Relaxed structures: GaSb/In0.0625Al0.9375As on In0.54Al0.46As(110)

Each layer is strained to the substrate's lattice, and an alloy is one quasirandom cell.

Bulk GaSb, strained in its (110) plane (GaSb), relaxed in r2SCAN+rVV10:
{"group": "Imm2", "cell": {"a": 4.167, "b": 4.42, "c": 5.893}, "sites": [["Ga", "2a", 0, 0, 0.0049], ["Sb", "2b", 0, 0.5, 0.2451]]}

Bulk In0.0625Al0.9375As, strained in its (110) plane (In0.0625Al0.9375As), relaxed in r2SCAN+rVV10:
{"group": "Pmm2", "cell": {"a": 7.904, "b": 8.334, "c": 11.786}, "sites": [["Al", "1a", 0, 0, 0.4987], ["Al", "1b", 0, 0.5, 0.4984], ["Al", "1b", 0, 0.5, 0.9983], ["Al", "1c", 0.5, 0, 0.4988], ["Al", "1c", 0.5, 0, 0.9997], ["Al", "1d", 0.5, 0.5, 0.4979], ["Al", "1d", 0.5, 0.5, 0.9987], ["Al", "4i", 0.2515, 0.2515, 0.2504], ["Al", "4i", 0.2524, 0.2519, 0.7465], ["As", "2e", 0.2501, 0, 0.6266], ["As", "2e", 0.2609, 0, 0.1338], ["As", "2f", 0.2499, 0.5, 0.1266], ["As", "2f", 0.2518, 0.5, 0.6246], ["As", "2g", 0, 0.2502, 0.3768], ["As", "2g", 0, 0.2624, 0.8691], ["As", "2h", 0.5, 0.2496, 0.8769], ["As", "2h", 0.5, 0.2512, 0.3783], ["In", "1a", 0, 0, 0.9965]]}

A superlattice of the two layers (30 Al, 32 As, 32 Ga, 2 In and 32 Sb atoms), relaxed in r2SCAN:
128
Lattice="8.334 0 0 0 11.786 0 0 0 33.4878" pbc="T T T"
Ga 4.167 0.099 1.031
Ga 0 5.992 1.03
Ga 4.167 5.994 1.035
Ga 0 0.097 1.057
Sb 2.085 4.426 1.082
Sb 6.249 4.426 1.082
Sb 2.083 10.318 1.085
Sb 6.251 10.318 1.085
Sb 0 1.504 3.283
Sb 4.167 1.499 3.272
Ga 2.085 3.046 3.313
Ga 6.249 3.046 3.313
Sb 0 7.39 3.271
Sb 4.167 7.39 3.275
Ga 2.084 8.935 3.313
Ga 6.25 8.935 3.313
Ga 0 0.09 5.495
Ga 4.167 0.09 5.495
Sb 2.084 4.45 5.525
Sb 6.25 4.45 5.525
Ga 0 5.983 5.495
Ga 4.167 5.983 5.494
Sb 2.083 10.341 5.524
Sb 6.251 10.341 5.524
Sb 0 1.505 7.705
Sb 4.167 1.5 7.716
Ga 2.085 3.035 7.735
Ga 6.249 3.035 7.735
Sb 0 7.391 7.717
Sb 4.167 7.392 7.711
Ga 2.084 8.923 7.734
Ga 6.25 8.923 7.734
Ga 0 0.084 9.904
Ga 4.167 0.086 9.93
Ga 0 5.98 9.935
Ga 4.167 5.981 9.924
Sb 2.083 10.339 9.946
Sb 6.251 10.339 9.946
Sb 2.084 4.446 9.951
Sb 6.25 4.446 9.951
Sb 0 1.491 12.111
Sb 4.167 1.493 12.148
Sb 0 7.394 12.149
Sb 4.167 7.408 12.125
Ga 2.082 3.024 12.164
Ga 6.252 3.024 12.164
Ga 2.08 8.934 12.169
Ga 6.254 8.934 12.169
Ga 0 0.086 14.316
Ga 4.167 5.982 14.315
Ga 4.167 0.093 14.367
Sb 2.089 4.445 14.377
Sb 6.245 4.445 14.377
Ga 0 5.983 14.362
Sb 2.086 10.33 14.402
Sb 6.248 10.33 14.402
Sb 0 1.555 16.478
Sb 4.167 1.471 16.604
Ga 2.105 3.069 16.63
Ga 6.229 3.069 16.63
Sb 4.167 7.314 16.565
Sb 0 7.358 16.599
Ga 2.105 8.896 16.622
Ga 6.229 8.896 16.622
As 2.084 4.403 18.711
As 6.25 4.403 18.711
Al 0 5.786 18.748
Al 4.167 5.781 18.743
As 2.182 10.207 18.699
As 6.152 10.207 18.699
In 0 11.676 18.696
Al 4.167 11.675 18.748
As 4.167 1.445 20.676
As 0 1.524 20.749
Al 2.094 2.883 20.668
Al 6.24 2.883 20.668
As 0 7.338 20.676
As 4.167 7.315 20.686
Al 2.098 8.735 20.669
Al 6.236 8.735 20.669
As 2.092 4.407 22.625
As 6.242 4.407 22.625
Al 0 5.827 22.642
Al 4.167 5.815 22.641
As 2.081 10.283 22.622
As 6.253 10.283 22.622
Al 0 11.729 22.637
Al 4.167 11.717 22.641
As 0 1.521 24.532
As 4.167 1.443 24.611
Al 2.095 2.9 24.59
Al 6.239 2.9 24.59
As 0 7.336 24.61
As 4.167 7.311 24.6
Al 2.099 8.749 24.58
Al 6.235 8.749 24.58
As 2.084 4.39 26.574
As 6.25 4.39 26.574
Al 0 5.826 26.581
Al 4.167 5.821 26.586
As 2.187 10.193 26.574
As 6.147 10.193 26.574
In 0 11.698 26.607
Al 4.167 11.717 26.583
As 4.167 1.446 28.555
Al 2.097 2.904 28.562
Al 6.237 2.904 28.562
As 0 7.33 28.557
As 4.167 7.299 28.582
Al 2.101 8.739 28.56
Al 6.233 8.739 28.56
As 0 1.532 28.68
As 2.088 4.406 30.525
As 6.246 4.406 30.525
Al 0 5.815 30.528
As 2.082 10.289 30.498
As 6.252 10.289 30.498
Al 4.167 11.705 30.519
Al 4.167 5.81 30.556
Al 0 11.71 30.558
Al 2.082 2.838 32.436
Al 6.252 2.838 32.437
Al 2.081 8.744 32.431
Al 6.252 8.744 32.431
As 0 1.455 32.496
As 4.167 1.459 32.459
As 0 7.359 32.461
As 4.167 7.368 32.474
